Relaxed point defects in HfTeO5 (Cc)

Each is one defect in a periodic cell, named by the atoms that it adds and removes. Nearby atoms may have rearranged, and its site needn't be the most stable one. Unless it was free, the lattice is the bulk crystal's, which may come from another functional.

One O vacancy (Hf12O59Te12), relaxed in r2SCAN:
83
Lattice="5.1794 -7.1522 5.2586 5.1794 7.1522 5.2586 7.4454 0 21.1" pbc="T T T"
O 2.008 0.386 3.352
Te 3.661 -3.587 3.785
Te 3.676 1.135 3.855
O 2.713 -2.062 4.666
O 3.829 0.257 5.528
Te 2.93 -1.202 6.463
Hf 6.459 -1.157 6.641
O 4.604 -1.962 6.742
O 4.598 2.886 6.719
Hf 6.452 3.674 6.676
O 5.831 -4.5 7.548
O 5.988 0.488 7.516
O 5.94 5.393 7.479
O 3.076 -0.304 8.138
O 7.122 -2.049 8.517
O 7.128 2.868 8.558
Te 8.786 -1.219 9.027
Hf 5.703 -3.627 9.292
Hf 5.805 1.159 9.311
O 7.851 0.281 9.764
O 7.892 -4.49 9.928
O 5.269 -0.493 10.168
O 8.913 -2.073 10.744
O 9.001 2.709 10.693
O 6.388 -2.845 11.208
O 6.503 1.924 11.238
Te 8.084 -3.552 11.7
Te 8.212 1.208 11.728
Hf 5.045 -1.132 11.959
O 7.172 -5.093 12.569
O 7.045 -0.377 12.625
O 7.158 4.453 12.58
O 8.207 -2.703 13.4
O 8.211 2.119 13.456
Te 7.342 -1.226 14.325
Te 7.376 3.544 14.378
O 9.044 -0.467 14.541
O 9.08 -5.245 14.638
Hf 10.919 -1.215 14.599
O 9.047 4.319 14.666
O 6.427 0.31 15.216
O 10.455 -2.886 15.44
O 10.446 1.87 15.453
O 7.521 -2.086 16.023
O 7.5 2.679 16.076
O 11.608 -0.432 16.495
Te 6.633 1.214 16.992
Hf 10.214 -3.617 17.213
Hf 10.187 1.176 17.225
O 8.307 -4.311 17.278
O 8.304 0.44 17.286
O 9.691 -6.619 18.065
O 9.717 -1.941 18.073
O 9.709 2.835 18.079
O 10.853 -4.331 19.149
O 10.886 0.41 19.137
O 10.818 5.147 19.166
Te 12.587 1.158 19.605
Hf 9.45 -1.207 19.826
Hf 9.455 3.593 19.816
O 7.555 -0.472 19.99
O 11.622 -2.082 20.48
O 11.623 2.675 20.476
O 8.993 -2.854 20.724
O 9.007 1.896 20.72
O 12.719 0.276 21.296
O 10.125 -5.178 21.782
O 10.182 -0.442 21.753
O 10.121 4.309 21.773
Te 11.837 3.623 22.227
Te 11.873 -1.179 22.25
Hf 9 1.223 22.488
O 13.527 -1.938 22.56
O 10.869 -2.654 23.121
O 10.856 2.075 23.121
O 11.95 -5.056 23.935
O 11.992 -0.263 23.929
O 11.97 4.487 23.928
O 12.778 -2.811 25.134
Hf 14.647 1.196 25.118
O 12.763 1.946 25.188
O 14.166 -0.478 25.962
O 16.064 -0.346 28.324
